Relaxed structures from a DFT study of Al at the Σ19 (331)[1-10] symmetric tilt grain boundary in fcc Cu

They can include metastable forms and reference structures, such as a clean host or a free molecule. Learned potentials proposed many of the starting structures, and made any amorphous part.

A slab (AlCu223), relaxed in r2SCAN with the first 40 atoms held:
224
Lattice="10.1135 0 0 5.0567 11.0209 0 0 0 35.09" pbc="T T F"
Cu 2.552 3.727 16.193
Cu 5.08 3.727 16.193
Cu 7.609 3.727 16.193
Cu 10.136 3.727 16.193
Cu 6.344 9.017 16.222
Cu 8.873 9.017 16.222
Cu 11.401 9.017 16.222
Cu 13.929 9.017 16.222
Cu 5.08 7.002 16.866
Cu 7.609 7.002 16.866
Cu 10.136 7.002 16.866
Cu 12.665 7.002 16.866
Cu 1.288 1.802 16.977
Cu 3.816 1.802 16.977
Cu 6.344 1.802 16.977
Cu 8.873 1.802 16.977
Cu 3.816 5.092 17.889
Cu 6.344 5.092 17.889
Cu 8.873 5.092 17.889
Cu 11.401 5.092 17.889
Cu 6.344 10.6 18.014
Cu 8.873 10.6 18.014
Cu 11.401 10.6 18.014
Cu 13.929 10.6 18.014
Cu 3.816 7.354 18.901
Cu 6.344 7.354 18.901
Cu 8.873 7.354 18.901
Cu 11.401 7.354 18.901
Cu 2.552 1.525 19.023
Cu 5.08 1.525 19.023
Cu 7.609 1.525 19.023
Cu 10.136 1.525 19.023
Cu 3.816 3.534 19.698
Cu 6.344 3.534 19.698
Cu 8.873 3.534 19.698
Cu 11.401 3.534 19.698
Cu 5.08 9.261 19.727
Cu 7.609 9.261 19.727
Cu 10.136 9.261 19.727
Cu 12.665 9.261 19.727
Cu 1.294 0.403 6.46
Cu 3.83 0.394 6.46
Cu 6.351 0.394 6.462
Cu 8.872 0.395 6.46
Cu 5.09 5.941 6.468
Cu 7.611 5.941 6.468
Cu 10.142 5.938 6.462
Cu 12.672 5.937 6.462
Al 11.407 3.86 7.014
Cu 3.831 3.913 7.144
Cu 8.869 3.913 7.143
Cu 6.35 3.916 7.159
Cu 5.086 9.419 7.174
Cu 7.615 9.418 7.173
Cu 10.144 9.408 7.171
Cu 12.671 9.409 7.171
Cu 2.567 1.908 7.926
Cu 5.09 1.91 7.938
Cu 7.607 1.909 7.938
Cu 10.133 1.908 7.928
Cu 3.821 7.433 7.966
Cu 6.348 7.44 7.966
Cu 8.877 7.433 7.968
Cu 11.406 7.434 7.971
Cu 2.554 5.369 8.834
Cu 5.083 5.369 8.82
Cu 7.613 5.369 8.821
Cu 10.141 5.368 8.833
Cu 6.348 10.879 8.833
Cu 8.879 10.876 8.831
Cu 11.405 10.873 8.831
Cu 13.931 10.876 8.831
Cu 3.82 3.311 9.607
Cu 6.348 3.31 9.606
Cu 8.875 3.31 9.607
Cu 11.404 3.316 9.601
Cu 12.67 8.85 9.645
Cu 5.083 8.853 9.644
Cu 7.611 8.853 9.644
Cu 10.139 8.85 9.646
Cu 2.554 1.296 10.446
Cu 5.084 1.294 10.449
Cu 7.612 1.294 10.449
Cu 10.141 1.295 10.446
Cu 3.822 6.825 10.447
Cu 6.347 6.823 10.441
Cu 8.873 6.824 10.447
Cu 11.405 6.824 10.45
Cu 2.556 4.755 11.246
Cu 5.084 4.756 11.236
Cu 7.612 4.756 11.237
Cu 10.14 4.755 11.246
Cu 6.347 10.31 11.302
Cu 8.875 10.311 11.302
Cu 11.404 10.31 11.301
Cu 13.933 10.311 11.301
Cu 1.29 2.719 12.081
Cu 3.818 2.72 12.081
Cu 6.347 2.72 12.08
Cu 8.877 2.72 12.08
Cu 5.084 8.294 12.1
Cu 7.61 8.294 12.1
Cu 10.139 8.294 12.1
Cu 12.669 8.294 12.099
Cu 3.819 6.218 12.857
Cu 6.346 6.219 12.855
Cu 8.875 6.218 12.858
Cu 11.404 6.219 12.858
Cu 2.554 0.717 12.967
Cu 5.083 0.718 12.968
Cu 7.612 0.718 12.969
Cu 10.139 0.717 12.967
Cu 2.555 4.168 13.688
Cu 5.083 4.17 13.684
Cu 7.612 4.17 13.684
Cu 10.141 4.168 13.689
Cu 6.348 9.754 13.808
Cu 8.875 9.754 13.806
Cu 11.404 9.754 13.806
Cu 13.933 9.754 13.807
Cu 5.086 7.68 14.486
Cu 7.613 7.679 14.486
Cu 10.142 7.68 14.486
Cu 12.67 7.68 14.486
Cu 1.292 2.157 14.573
Cu 3.82 2.159 14.572
Cu 6.349 2.159 14.573
Cu 8.877 2.16 14.572
Cu 3.819 5.635 15.27
Cu 6.347 5.634 15.269
Cu 8.875 5.634 15.27
Cu 11.404 5.635 15.271
Cu 2.553 0.103 15.592
Cu 5.082 0.103 15.591
Cu 7.61 0.103 15.591
Cu 10.138 0.103 15.591
Cu 5.08 5.649 20.299
Cu 7.609 5.649 20.3
Cu 10.137 5.649 20.299
Cu 12.666 5.649 20.3
Cu 1.289 0.157 20.626
Cu 3.817 0.157 20.625
Cu 6.346 0.157 20.625
Cu 8.874 0.157 20.625
Cu 3.814 7.695 21.321
Cu 6.342 7.695 21.32
Cu 8.871 7.694 21.32
Cu 11.399 7.694 21.32
Cu 2.551 2.191 21.418
Cu 5.079 2.192 21.417
Cu 7.607 2.192 21.417
Cu 10.136 2.192 21.417
Cu 3.814 4.27 22.096
Cu 6.342 4.269 22.096
Cu 8.871 4.269 22.096
Cu 11.399 4.269 22.096
Cu 5.078 9.709 22.217
Cu 7.607 9.709 22.216
Cu 10.136 9.709 22.217
Cu 12.663 9.71 22.217
Cu 5.078 6.258 22.922
Cu 7.606 6.257 22.922
Cu 10.135 6.257 22.922
Cu 12.663 6.257 22.922
Cu 1.286 0.733 23.044
Cu 3.814 0.732 23.044
Cu 6.343 0.733 23.043
Cu 8.871 0.733 23.044
Cu 2.552 2.803 23.806
Cu 5.08 2.803 23.806
Cu 7.609 2.803 23.806
Cu 10.136 2.803 23.807
Cu 3.816 8.259 23.818
Cu 6.344 8.259 23.818
Cu 8.872 8.259 23.817
Cu 11.401 8.258 23.818
Cu 3.815 4.83 24.59
Cu 6.343 4.83 24.59
Cu 8.871 4.83 24.59
Cu 11.399 4.83 24.59
Cu 5.079 10.3 24.668
Cu 7.608 10.3 24.668
Cu 10.136 10.301 24.668
Cu 12.664 10.3 24.668
Cu 5.079 6.823 25.44
Cu 7.607 6.823 25.44
Cu 10.136 6.823 25.44
Cu 12.665 6.823 25.44
Cu 1.287 1.327 25.462
Cu 3.816 1.327 25.461
Cu 6.344 1.327 25.461
Cu 8.872 1.327 25.462
Cu 2.551 3.382 26.233
Cu 5.079 3.382 26.233
Cu 7.607 3.383 26.232
Cu 10.135 3.383 26.233
Cu 6.344 8.855 26.268
Cu 8.872 8.855 26.268
Cu 11.4 8.855 26.268
Cu 13.929 8.855 26.268
Cu 3.815 5.426 27.11
Cu 6.343 5.426 27.109
Cu 8.872 5.426 27.109
Cu 11.4 5.426 27.109
Cu 5.08 10.936 27.146
Cu 7.608 10.937 27.146
Cu 10.137 10.937 27.146
Cu 12.665 10.936 27.146
Cu 1.287 1.922 27.901
Cu 3.816 1.922 27.901
Cu 6.345 1.921 27.901
Cu 8.872 1.922 27.9
Cu 5.08 7.401 27.918
Cu 7.608 7.401 27.918
Cu 10.136 7.402 27.918
Cu 12.665 7.402 27.918
Cu 2.552 3.932 28.601
Cu 5.08 3.932 28.601
Cu 7.608 3.932 28.6
Cu 10.136 3.933 28.601
Cu 6.345 9.418 28.62
Cu 8.873 9.418 28.62
Cu 11.402 9.418 28.62
Cu 13.931 9.418 28.62

A slab (AlCu223), relaxed in r2SCAN with the first 40 atoms held:
224
Lattice="10.1135 0 0 5.0567 11.0209 0 0 0 35.09" pbc="T T F"
Cu 2.552 3.727 16.193
Cu 5.08 3.727 16.193
Cu 7.609 3.727 16.193
Cu 10.136 3.727 16.193
Cu 6.344 9.017 16.222
Cu 8.873 9.017 16.222
Cu 11.401 9.017 16.222
Cu 13.929 9.017 16.222
Cu 5.08 7.002 16.866
Cu 7.609 7.002 16.866
Cu 10.136 7.002 16.866
Cu 12.665 7.002 16.866
Cu 1.288 1.802 16.977
Cu 3.816 1.802 16.977
Cu 6.344 1.802 16.977
Cu 8.873 1.802 16.977
Cu 3.816 5.092 17.889
Cu 6.344 5.092 17.889
Cu 8.873 5.092 17.889
Cu 11.401 5.092 17.889
Cu 6.344 10.6 18.014
Cu 8.873 10.6 18.014
Cu 11.401 10.6 18.014
Cu 13.929 10.6 18.014
Cu 3.816 7.354 18.901
Cu 6.344 7.354 18.901
Cu 8.873 7.354 18.901
Cu 11.401 7.354 18.901
Cu 2.552 1.525 19.023
Cu 5.08 1.525 19.023
Cu 7.609 1.525 19.023
Cu 10.136 1.525 19.023
Cu 3.816 3.534 19.698
Cu 6.344 3.534 19.698
Cu 8.873 3.534 19.698
Cu 11.401 3.534 19.698
Cu 5.08 9.261 19.727
Cu 7.609 9.261 19.727
Cu 10.136 9.261 19.727
Cu 12.665 9.261 19.727
Al 10.143 5.941 6.396
Cu 1.294 0.41 6.472
Cu 3.823 0.405 6.471
Cu 6.351 0.405 6.471
Cu 8.879 0.41 6.472
Cu 5.087 5.93 6.471
Cu 7.617 5.929 6.459
Cu 12.671 5.931 6.46
Cu 3.826 3.909 7.161
Cu 6.349 3.908 7.162
Cu 8.879 3.905 7.153
Cu 11.409 3.906 7.153
Cu 5.086 9.423 7.18
Cu 7.611 9.422 7.182
Cu 10.143 9.418 7.175
Cu 12.676 9.422 7.182
Cu 2.562 1.912 7.949
Cu 7.61 1.911 7.95
Cu 10.143 1.915 7.949
Cu 5.086 1.909 7.95
Cu 3.824 7.434 7.965
Cu 6.348 7.433 7.964
Cu 8.878 7.436 7.965
Cu 11.406 7.436 7.965
Cu 2.558 5.364 8.828
Cu 5.085 5.365 8.818
Cu 7.612 5.364 8.827
Cu 6.348 10.883 8.838
Cu 8.879 10.874 8.837
Cu 11.404 10.874 8.837
Cu 13.935 10.883 8.838
Cu 10.141 5.359 8.86
Cu 3.82 3.309 9.613
Cu 6.349 3.309 9.614
Cu 8.877 3.309 9.614
Cu 11.405 3.31 9.614
Cu 5.084 8.854 9.646
Cu 7.609 8.853 9.647
Cu 12.672 8.853 9.646
Cu 10.141 8.852 9.651
Cu 3.821 6.822 10.443
Cu 6.347 6.822 10.443
Cu 8.874 6.824 10.447
Cu 11.408 6.824 10.447
Cu 2.558 1.293 10.456
Cu 5.085 1.293 10.456
Cu 7.611 1.292 10.456
Cu 10.141 1.293 10.46
Cu 2.555 4.756 11.245
Cu 5.085 4.757 11.235
Cu 7.613 4.755 11.244
Cu 10.141 4.75 11.267
Cu 6.348 10.31 11.307
Cu 8.877 10.309 11.306
Cu 11.406 10.309 11.306
Cu 13.934 10.31 11.306
Cu 1.292 2.719 12.085
Cu 3.82 2.721 12.086
Cu 6.347 2.721 12.085
Cu 8.875 2.719 12.085
Cu 5.083 8.292 12.099
Cu 7.611 8.293 12.1
Cu 10.141 8.292 12.102
Cu 12.67 8.292 12.1
Cu 3.82 6.218 12.857
Cu 6.347 6.218 12.857
Cu 8.876 6.22 12.858
Cu 11.405 6.22 12.858
Cu 2.556 0.716 12.973
Cu 5.083 0.716 12.972
Cu 7.611 0.716 12.973
Cu 10.14 0.716 12.975
Cu 2.555 4.171 13.689
Cu 5.083 4.173 13.684
Cu 7.612 4.171 13.69
Cu 10.141 4.165 13.699
Cu 6.347 9.752 13.808
Cu 8.876 9.751 13.808
Cu 11.405 9.752 13.808
Cu 13.934 9.752 13.808
Cu 5.085 7.679 14.487
Cu 7.612 7.679 14.487
Cu 10.142 7.68 14.488
Cu 12.671 7.679 14.486
Cu 1.294 2.158 14.574
Cu 3.822 2.16 14.575
Cu 6.348 2.161 14.575
Cu 8.876 2.158 14.574
Cu 3.819 5.635 15.272
Cu 6.346 5.635 15.272
Cu 8.875 5.636 15.27
Cu 11.404 5.637 15.271
Cu 2.554 0.102 15.591
Cu 5.082 0.102 15.591
Cu 7.611 0.103 15.591
Cu 10.139 0.103 15.593
Cu 5.08 5.649 20.299
Cu 7.608 5.649 20.299
Cu 10.137 5.649 20.299
Cu 12.666 5.649 20.299
Cu 1.288 0.157 20.624
Cu 3.816 0.157 20.623
Cu 6.346 0.157 20.623
Cu 8.874 0.157 20.624
Cu 3.814 7.695 21.319
Cu 6.342 7.695 21.319
Cu 8.871 7.695 21.319
Cu 11.399 7.695 21.319
Cu 2.55 2.191 21.416
Cu 5.079 2.192 21.415
Cu 7.608 2.192 21.415
Cu 10.136 2.191 21.416
Cu 3.814 4.269 22.095
Cu 6.342 4.269 22.094
Cu 8.871 4.269 22.094
Cu 11.399 4.269 22.094
Cu 5.078 9.71 22.215
Cu 7.606 9.709 22.215
Cu 10.135 9.71 22.215
Cu 12.664 9.709 22.215
Cu 5.078 6.257 22.921
Cu 7.606 6.257 22.92
Cu 10.135 6.257 22.92
Cu 12.663 6.257 22.92
Cu 1.286 0.733 23.041
Cu 3.815 0.733 23.041
Cu 6.343 0.733 23.041
Cu 8.871 0.733 23.042
Cu 2.551 2.803 23.803
Cu 5.08 2.803 23.803
Cu 7.609 2.803 23.803
Cu 10.137 2.803 23.803
Cu 3.815 8.259 23.814
Cu 6.343 8.259 23.814
Cu 8.872 8.259 23.814
Cu 11.4 8.259 23.814
Cu 3.815 4.829 24.587
Cu 6.343 4.829 24.587
Cu 8.871 4.83 24.586
Cu 11.4 4.829 24.587
Cu 5.079 10.301 24.665
Cu 7.608 10.301 24.664
Cu 10.136 10.301 24.664
Cu 12.664 10.3 24.664
Cu 5.08 6.822 25.436
Cu 7.608 6.823 25.435
Cu 10.136 6.823 25.436
Cu 12.665 6.822 25.435
Cu 1.287 1.326 25.458
Cu 3.816 1.327 25.457
Cu 6.344 1.326 25.457
Cu 8.873 1.327 25.458
Cu 2.551 3.382 26.228
Cu 5.079 3.382 26.228
Cu 7.607 3.382 26.228
Cu 10.136 3.382 26.228
Cu 6.343 8.855 26.263
Cu 8.872 8.855 26.263
Cu 11.4 8.855 26.262
Cu 13.929 8.855 26.262
Cu 3.815 5.425 27.104
Cu 6.344 5.425 27.104
Cu 8.872 5.425 27.103
Cu 11.4 5.425 27.103
Cu 5.08 10.936 27.141
Cu 7.609 10.935 27.14
Cu 10.137 10.935 27.141
Cu 12.665 10.936 27.14
Cu 1.287 1.921 27.895
Cu 3.816 1.921 27.894
Cu 6.344 1.921 27.894
Cu 8.872 1.921 27.895
Cu 5.08 7.401 27.911
Cu 7.608 7.401 27.911
Cu 10.137 7.401 27.911
Cu 12.665 7.401 27.91
Cu 2.552 3.931 28.594
Cu 5.08 3.931 28.594
Cu 7.608 3.931 28.594
Cu 10.137 3.931 28.594
Cu 6.346 9.416 28.613
Cu 8.874 9.416 28.613
Cu 11.403 9.416 28.613
Cu 13.931 9.416 28.613

A slab (AlCu223), relaxed in r2SCAN with the first 40 atoms held:
224
Lattice="10.1135 0 0 5.0567 11.0209 0 0 0 35.09" pbc="T T F"
Cu 2.552 3.727 16.193
Cu 5.08 3.727 16.193
Cu 7.609 3.727 16.193
Cu 10.136 3.727 16.193
Cu 6.344 9.017 16.222
Cu 8.873 9.017 16.222
Cu 11.401 9.017 16.222
Cu 13.929 9.017 16.222
Cu 5.08 7.002 16.866
Cu 7.609 7.002 16.866
Cu 10.136 7.002 16.866
Cu 12.665 7.002 16.866
Cu 1.288 1.802 16.977
Cu 3.816 1.802 16.977
Cu 6.344 1.802 16.977
Cu 8.873 1.802 16.977
Cu 3.816 5.092 17.889
Cu 6.344 5.092 17.889
Cu 8.873 5.092 17.889
Cu 11.401 5.092 17.889
Cu 6.344 10.6 18.014
Cu 8.873 10.6 18.014
Cu 11.401 10.6 18.014
Cu 13.929 10.6 18.014
Cu 3.816 7.354 18.901
Cu 6.344 7.354 18.901
Cu 8.873 7.354 18.901
Cu 11.401 7.354 18.901
Cu 2.552 1.525 19.023
Cu 5.08 1.525 19.023
Cu 7.609 1.525 19.023
Cu 10.136 1.525 19.023
Cu 3.816 3.534 19.698
Cu 6.344 3.534 19.698
Cu 8.873 3.534 19.698
Cu 11.401 3.534 19.698
Cu 5.08 9.261 19.727
Cu 7.609 9.261 19.727
Cu 10.136 9.261 19.727
Cu 12.665 9.261 19.727
Cu 1.292 0.405 6.467
Cu 3.82 0.406 6.467
Cu 6.349 0.406 6.467
Cu 8.877 0.406 6.467
Cu 5.085 5.934 6.471
Cu 7.613 5.934 6.47
Cu 10.142 5.934 6.471
Cu 12.67 5.934 6.471
Cu 3.821 3.913 7.162
Cu 6.349 3.913 7.161
Cu 8.878 3.913 7.161
Cu 11.406 3.913 7.162
Cu 5.084 9.421 7.177
Cu 7.613 9.421 7.177
Cu 10.141 9.421 7.177
Cu 12.669 9.421 7.177
Cu 2.555 1.915 7.943
Cu 5.084 1.915 7.943
Cu 7.612 1.915 7.943
Cu 10.14 1.915 7.943
Cu 3.819 7.435 7.965
Cu 6.348 7.435 7.965
Cu 8.876 7.435 7.965
Cu 11.404 7.435 7.965
Cu 2.555 5.365 8.823
Cu 5.083 5.365 8.823
Cu 7.611 5.365 8.823
Cu 10.14 5.365 8.823
Cu 6.347 10.882 8.835
Cu 8.875 10.882 8.835
Cu 11.404 10.882 8.835
Cu 13.932 10.882 8.835
Cu 3.818 3.308 9.614
Cu 6.346 3.308 9.614
Cu 8.875 3.308 9.614
Cu 11.403 3.308 9.614
Cu 5.082 8.852 9.643
Cu 7.611 8.852 9.643
Cu 10.139 8.852 9.643
Cu 12.667 8.852 9.644
Cu 3.819 6.822 10.443
Cu 6.347 6.822 10.443
Cu 8.875 6.822 10.443
Cu 11.403 6.822 10.443
Cu 2.554 1.294 10.455
Cu 5.083 1.294 10.455
Cu 7.611 1.294 10.455
Cu 10.139 1.295 10.455
Cu 2.554 4.756 11.239
Cu 5.082 4.756 11.239
Cu 7.611 4.756 11.239
Cu 10.139 4.756 11.239
Cu 6.347 10.309 11.303
Cu 8.875 10.309 11.303
Cu 11.404 10.309 11.303
Cu 13.932 10.309 11.303
Cu 1.29 2.72 12.086
Cu 3.818 2.72 12.086
Cu 6.346 2.72 12.086
Cu 8.875 2.72 12.086
Cu 5.082 8.291 12.098
Cu 7.61 8.291 12.098
Cu 10.139 8.291 12.098
Cu 12.667 8.291 12.098
Cu 3.818 6.218 12.857
Cu 6.346 6.218 12.857
Cu 8.874 6.218 12.857
Cu 11.402 6.218 12.857
Cu 2.554 0.716 12.971
Cu 5.082 0.716 12.971
Cu 7.61 0.716 12.971
Cu 10.139 0.716 12.971
Cu 2.554 4.17 13.687
Cu 5.083 4.17 13.687
Cu 7.611 4.17 13.687
Cu 10.139 4.17 13.687
Cu 6.346 9.751 13.807
Cu 8.875 9.751 13.806
Cu 11.403 9.751 13.806
Cu 13.931 9.751 13.807
Cu 5.084 7.679 14.486
Cu 7.612 7.679 14.486
Cu 10.141 7.679 14.486
Cu 12.669 7.679 14.486
Cu 1.291 2.159 14.575
Cu 3.82 2.159 14.575
Cu 6.348 2.159 14.575
Cu 8.876 2.159 14.574
Cu 3.819 5.635 15.27
Cu 6.347 5.635 15.271
Cu 8.875 5.635 15.271
Cu 11.404 5.635 15.271
Cu 2.553 0.102 15.591
Cu 5.082 0.102 15.591
Cu 7.61 0.103 15.591
Cu 10.138 0.102 15.591
Cu 7.609 5.65 20.297
Cu 10.137 5.649 20.296
Cu 12.666 5.649 20.299
Cu 5.081 5.65 20.299
Cu 1.289 0.156 20.627
Cu 3.817 0.155 20.626
Cu 6.345 0.155 20.626
Cu 8.874 0.156 20.628
Cu 3.815 7.699 21.32
Cu 6.343 7.699 21.32
Cu 8.871 7.698 21.317
Cu 11.399 7.697 21.317
Cu 2.551 2.189 21.417
Cu 5.08 2.19 21.415
Cu 7.608 2.188 21.418
Cu 10.136 2.189 21.419
Cu 3.814 4.269 22.093
Cu 6.342 4.268 22.092
Cu 8.871 4.269 22.091
Cu 11.398 4.27 22.092
Cu 5.079 9.711 22.22
Cu 7.607 9.712 22.221
Cu 10.135 9.711 22.223
Cu 12.663 9.711 22.221
Cu 5.078 6.259 22.919
Cu 7.605 6.259 22.916
Cu 10.134 6.259 22.915
Cu 12.664 6.259 22.916
Cu 1.286 0.731 23.05
Cu 3.815 0.73 23.046
Cu 6.342 0.73 23.046
Cu 8.87 0.73 23.05
Cu 2.549 2.803 23.802
Cu 5.08 2.801 23.801
Cu 7.611 2.802 23.802
Cu 10.136 2.801 23.804
Cu 3.815 8.261 23.819
Cu 6.343 8.261 23.818
Cu 8.871 8.259 23.813
Cu 11.4 8.258 23.813
Cu 3.814 4.828 24.58
Cu 6.343 4.827 24.58
Cu 8.872 4.832 24.578
Cu 11.398 4.831 24.579
Cu 5.078 10.3 24.677
Cu 7.604 10.298 24.679
Cu 10.135 10.298 24.688
Cu 12.665 10.298 24.679
Cu 5.079 6.821 25.435
Cu 7.604 6.819 25.43
Cu 10.135 6.822 25.43
Cu 12.667 6.82 25.43
Cu 1.284 1.327 25.469
Cu 3.807 1.332 25.461
Cu 6.351 1.332 25.461
Cu 8.874 1.327 25.469
Cu 2.544 3.389 26.227
Cu 5.078 3.388 26.225
Cu 7.613 3.389 26.226
Cu 10.135 3.389 26.226
Cu 6.34 8.849 26.274
Cu 8.865 8.835 26.272
Cu 11.406 8.835 26.272
Cu 13.93 8.849 26.275
Cu 3.815 5.418 27.093
Cu 6.342 5.418 27.092
Cu 8.871 5.426 27.09
Cu 11.399 5.426 27.091
Cu 5.079 10.936 27.161
Cu 7.599 10.938 27.178
Al 10.136 10.949 27.216
Cu 12.673 10.938 27.178
Cu 1.281 1.94 27.902
Cu 8.877 1.94 27.901
Cu 3.8 1.961 27.907
Cu 6.358 1.962 27.906
Cu 5.079 7.38 27.922
Cu 7.598 7.376 27.919
Cu 10.136 7.375 27.928
Cu 12.674 7.376 27.921
Cu 2.544 3.962 28.604
Cu 5.079 3.959 28.605
Cu 7.615 3.963 28.604
Cu 10.136 3.954 28.596
Cu 6.338 9.393 28.627
Cu 8.862 9.367 28.647
Cu 11.413 9.367 28.645
Cu 13.936 9.393 28.627

A slab (AlCu223), relaxed in r2SCAN with the first 40 atoms held:
224
Lattice="10.1135 0 0 5.0567 11.0209 0 0 0 35.09" pbc="T T F"
Cu 2.552 3.727 16.193
Cu 5.08 3.727 16.193
Cu 7.609 3.727 16.193
Cu 10.136 3.727 16.193
Cu 6.344 9.017 16.222
Cu 8.873 9.017 16.222
Cu 11.401 9.017 16.222
Cu 13.929 9.017 16.222
Cu 5.08 7.002 16.866
Cu 7.609 7.002 16.866
Cu 10.136 7.002 16.866
Cu 12.665 7.002 16.866
Cu 1.288 1.802 16.977
Cu 3.816 1.802 16.977
Cu 6.344 1.802 16.977
Cu 8.873 1.802 16.977
Cu 3.816 5.092 17.889
Cu 6.344 5.092 17.889
Cu 8.873 5.092 17.889
Cu 11.401 5.092 17.889
Cu 6.344 10.6 18.014
Cu 8.873 10.6 18.014
Cu 11.401 10.6 18.014
Cu 13.929 10.6 18.014
Cu 3.816 7.354 18.901
Cu 6.344 7.354 18.901
Cu 8.873 7.354 18.901
Cu 11.401 7.354 18.901
Cu 2.552 1.525 19.023
Cu 5.08 1.525 19.023
Cu 7.609 1.525 19.023
Cu 10.136 1.525 19.023
Cu 3.816 3.534 19.698
Cu 6.344 3.534 19.698
Cu 8.873 3.534 19.698
Cu 11.401 3.534 19.698
Cu 5.08 9.261 19.727
Cu 7.609 9.261 19.727
Cu 10.136 9.261 19.727
Cu 12.665 9.261 19.727
Cu 5.084 5.936 6.442
Cu 1.292 0.411 6.457
Cu 3.821 0.418 6.459
Cu 6.347 0.417 6.459
Cu 8.876 0.411 6.457
Cu 7.615 5.93 6.468
Cu 10.141 5.933 6.47
Cu 12.667 5.93 6.468
Cu 3.813 3.898 7.125
Cu 6.355 3.898 7.127
Cu 8.882 3.907 7.156
Cu 11.4 3.907 7.156
Cu 5.084 9.428 7.164
Cu 7.617 9.433 7.17
Cu 10.14 9.431 7.173
Cu 12.664 9.432 7.17
Cu 2.549 1.912 7.94
Cu 5.083 1.919 7.936
Cu 7.617 1.913 7.939
Cu 10.14 1.909 7.938
Cu 3.812 7.449 7.95
Cu 6.353 7.449 7.95
Cu 8.879 7.442 7.96
Cu 11.4 7.442 7.959
Cu 2.537 5.363 8.821
Al 5.082 5.356 8.8
Cu 7.626 5.363 8.821
Cu 10.138 5.366 8.82
Cu 6.346 10.88 8.829
Cu 8.874 10.889 8.832
Cu 11.402 10.889 8.832
Cu 13.931 10.88 8.829
Cu 3.809 3.299 9.613
Cu 6.353 3.299 9.613
Cu 8.878 3.303 9.612
Cu 11.397 3.302 9.612
Cu 5.082 8.856 9.639
Cu 7.614 8.858 9.64
Cu 10.138 8.861 9.641
Cu 12.662 8.858 9.64
Cu 3.81 6.827 10.441
Cu 6.353 6.827 10.441
Cu 8.879 6.829 10.442
Cu 11.398 6.829 10.441
Cu 2.55 1.29 10.456
Cu 5.082 1.293 10.457
Cu 7.613 1.29 10.456
Cu 10.139 1.288 10.453
Cu 2.548 4.754 11.242
Cu 7.616 4.754 11.242
Cu 10.139 4.758 11.235
Cu 5.082 4.749 11.252
Cu 6.347 10.305 11.302
Cu 8.875 10.311 11.304
Cu 11.403 10.31 11.304
Cu 13.932 10.305 11.302
Cu 1.288 2.719 12.084
Cu 3.817 2.716 12.088
Cu 6.347 2.716 12.088
Cu 8.876 2.719 12.084
Cu 5.082 8.29 12.098
Cu 7.613 8.293 12.099
Cu 10.138 8.295 12.1
Cu 12.664 8.294 12.099
Cu 3.818 6.22 12.856
Cu 6.347 6.219 12.856
Cu 8.875 6.22 12.855
Cu 11.402 6.22 12.855
Cu 2.553 0.715 12.971
Cu 5.082 0.714 12.974
Cu 7.612 0.715 12.971
Cu 10.139 0.715 12.97
Cu 2.555 4.171 13.687
Cu 5.083 4.167 13.693
Cu 7.611 4.17 13.687
Cu 10.14 4.172 13.683
Cu 6.347 9.751 13.806
Cu 8.875 9.752 13.809
Cu 11.404 9.752 13.809
Cu 13.932 9.751 13.806
Cu 5.085 7.68 14.487
Cu 7.613 7.678 14.486
Cu 10.141 7.679 14.486
Cu 12.67 7.678 14.486
Cu 1.292 2.16 14.574
Cu 3.82 2.158 14.575
Cu 6.349 2.158 14.575
Cu 8.878 2.16 14.573
Cu 3.819 5.635 15.27
Cu 6.347 5.636 15.27
Cu 8.876 5.635 15.27
Cu 11.403 5.635 15.27
Cu 2.553 0.102 15.591
Cu 5.082 0.102 15.594
Cu 7.61 0.102 15.591
Cu 10.138 0.103 15.591
Cu 5.08 5.649 20.298
Cu 7.609 5.649 20.298
Cu 10.137 5.649 20.299
Cu 12.665 5.649 20.299
Cu 1.288 0.157 20.624
Cu 3.817 0.157 20.625
Cu 6.345 0.157 20.625
Cu 8.873 0.157 20.625
Cu 3.814 7.695 21.319
Cu 6.342 7.695 21.32
Cu 8.871 7.695 21.319
Cu 11.399 7.695 21.319
Cu 2.551 2.191 21.416
Cu 5.079 2.192 21.417
Cu 7.607 2.192 21.416
Cu 10.136 2.192 21.416
Cu 3.813 4.269 22.095
Cu 6.342 4.269 22.095
Cu 8.87 4.269 22.095
Cu 11.399 4.269 22.095
Cu 5.078 9.71 22.216
Cu 7.606 9.709 22.216
Cu 10.135 9.709 22.216
Cu 12.663 9.709 22.216
Cu 5.078 6.257 22.921
Cu 7.606 6.257 22.921
Cu 10.135 6.257 22.921
Cu 12.663 6.257 22.921
Cu 1.286 0.733 23.042
Cu 3.814 0.733 23.043
Cu 6.343 0.733 23.043
Cu 8.871 0.733 23.043
Cu 2.551 2.803 23.805
Cu 5.08 2.803 23.805
Cu 7.608 2.803 23.805
Cu 10.136 2.803 23.804
Cu 3.815 8.259 23.816
Cu 6.343 8.259 23.816
Cu 8.872 8.259 23.816
Cu 11.4 8.259 23.816
Cu 3.814 4.83 24.588
Cu 6.343 4.83 24.588
Cu 8.871 4.83 24.588
Cu 11.4 4.83 24.588
Cu 5.079 10.301 24.666
Cu 7.607 10.301 24.666
Cu 10.135 10.301 24.667
Cu 12.664 10.301 24.666
Cu 5.079 6.823 25.438
Cu 7.608 6.823 25.438
Cu 10.136 6.823 25.438
Cu 12.664 6.823 25.438
Cu 1.287 1.327 25.459
Cu 3.815 1.327 25.46
Cu 6.344 1.327 25.46
Cu 8.872 1.327 25.46
Cu 2.55 3.383 26.23
Cu 5.079 3.383 26.23
Cu 7.607 3.383 26.23
Cu 10.136 3.383 26.23
Cu 6.343 8.855 26.266
Cu 8.872 8.855 26.265
Cu 11.4 8.855 26.266
Cu 13.928 8.855 26.265
Cu 3.815 5.426 27.107
Cu 6.344 5.426 27.107
Cu 8.872 5.426 27.107
Cu 11.4 5.426 27.107
Cu 5.08 10.936 27.144
Cu 7.609 10.936 27.144
Cu 10.137 10.936 27.144
Cu 12.665 10.936 27.144
Cu 1.287 1.922 27.898
Cu 3.816 1.922 27.898
Cu 6.344 1.922 27.898
Cu 8.872 1.922 27.898
Cu 5.08 7.401 27.915
Cu 7.608 7.402 27.915
Cu 10.137 7.402 27.915
Cu 12.665 7.401 27.915
Cu 2.552 3.932 28.598
Cu 5.08 3.932 28.598
Cu 7.609 3.932 28.598
Cu 10.137 3.932 28.598
Cu 6.346 9.417 28.617
Cu 8.874 9.417 28.617
Cu 11.402 9.417 28.617
Cu 13.931 9.417 28.617
